Relaxed structures: GaAs/ZnS0.4375Te0.5625 on GaAs(110)

Each layer is strained to the substrate's lattice, and an alloy is one quasirandom cell.

A superlattice of the two layers (As32Ga32S14Te18Zn32), relaxed in r2SCAN:
128
Lattice="7.9917 0 0 0 11.302 0 0 0 32.5903" pbc="T T T"
As 2.004 9.915 1.025
As 2 4.26 1.08
As 5.993 4.266 1.06
Ga 3.989 5.636 1.149
As 5.989 9.936 1.102
Ga 0.008 5.623 1.18
Ga 0.011 11.279 1.178
Ga 3.986 11.291 1.212
Ga 2 8.523 3.032
As 0.001 1.485 3.086
As 3.999 1.486 3.113
Ga 2.001 2.884 3.086
Ga 5.995 2.893 3.069
As 0 7.123 3.091
As 4 7.122 3.078
Ga 5.996 8.532 3.083
As 2 9.934 5.045
Ga 0.004 0.047 5.071
Ga 3.998 0.043 5.082
As 2 4.291 5.085
As 5.998 4.292 5.073
Ga 0.004 5.702 5.083
Ga 3.998 5.701 5.076
As 5.997 9.937 5.085
As 0.004 1.458 7.068
As 3.997 1.459 7.068
Ga 2.001 2.873 7.079
Ga 5.997 2.869 7.059
As 0.005 7.121 7.071
As 3.997 7.12 7.069
Ga 2.001 8.533 7.055
Ga 5.998 8.527 7.081
As 5.999 4.297 9.042
Ga 0.004 0.048 9.067
Ga 3.998 0.043 9.056
As 2 4.292 9.075
Ga 0.005 5.704 9.061
Ga 3.998 5.703 9.065
As 2.001 9.934 9.065
As 5.998 9.936 9.082
As 4.004 1.479 11.026
Ga 5.998 2.894 11.034
As 7.991 1.473 11.057
Ga 2.001 2.879 11.074
As 0.001 7.105 11.064
As 4.002 7.107 11.07
Ga 2 8.514 11.063
Ga 5.998 8.525 11.084
Ga 3.992 0.079 13.013
As 5.994 4.291 13.04
As 2.006 9.963 13.039
Ga 0.01 0.066 13.055
As 2.006 4.292 13.087
Ga 0.006 5.706 13.072
Ga 3.997 5.721 13.089
As 5.993 9.958 13.076
Ga 5.995 2.745 14.925
Ga 1.998 2.822 15.041
Ga 1.997 8.514 14.998
Ga 6.004 8.472 15.024
As 0.016 1.392 15.098
As 3.983 1.383 15.053
As 0.027 7.113 15.061
As 3.977 7.109 15.101
Zn 4.01 11.05 16.85
S 1.964 4.215 17.007
Zn 0.154 5.74 17.029
S 1.984 9.785 17.019
S 6.029 9.774 16.995
Zn 0.019 11.18 17
Te 6.007 4.237 17.082
Zn 3.816 5.7 17.065
Zn 1.862 2.755 18.842
S 0.048 7.114 18.949
Zn 5.982 8.304 18.856
S 0.086 1.223 18.961
Te 3.958 1.245 18.956
Zn 6.184 2.544 19.045
S 3.933 7.108 18.96
Zn 1.991 8.467 19.018
Zn 3.977 5.817 20.895
Zn 0.017 5.856 20.903
Zn 0.154 11.251 20.919
Te 1.977 4.197 21.023
Te 6.015 4.223 21.018
S 1.948 9.761 21.026
Te 6.007 9.772 21.027
Zn 3.801 11.131 21.08
Te 0.046 1.248 23.21
Te 3.941 1.263 23.237
Zn 6.001 2.815 23.182
Te 0.046 7.05 23.219
Te 3.952 7.065 23.215
Zn 1.974 8.724 23.175
Zn 1.979 2.965 23.36
Zn 6.016 8.587 23.359
S 1.963 4.22 25.333
S 1.969 9.771 25.319
S 6.023 9.786 25.34
Zn 3.988 10.969 25.3
Te 6.001 4.201 25.364
Zn 3.821 5.636 25.423
Zn 0.144 5.668 25.423
Zn 0.016 11.093 25.398
Zn 1.857 2.747 27.142
S 3.93 7.109 27.247
Zn 5.977 8.3 27.154
S 0.079 1.225 27.267
Te 3.953 1.249 27.324
S 0.038 7.115 27.26
Zn 1.982 8.463 27.3
Zn 6.179 2.552 27.363
Zn 3.98 5.782 29.161
Zn 7.985 5.849 29.213
Zn 0.146 11.234 29.224
Te 1.96 4.203 29.302
S 1.943 9.743 29.327
Te 6.012 9.744 29.334
Te 6.013 4.208 29.353
Zn 3.81 11.094 29.438
Te 0.017 1.322 31.473
Te 3.977 1.341 31.542
Te 0.024 7.055 31.538
Te 3.97 7.054 31.479
Zn 1.986 8.738 31.495
Zn 1.982 2.99 31.643
Zn 6.009 2.962 31.641
Zn 5.999 8.626 31.699
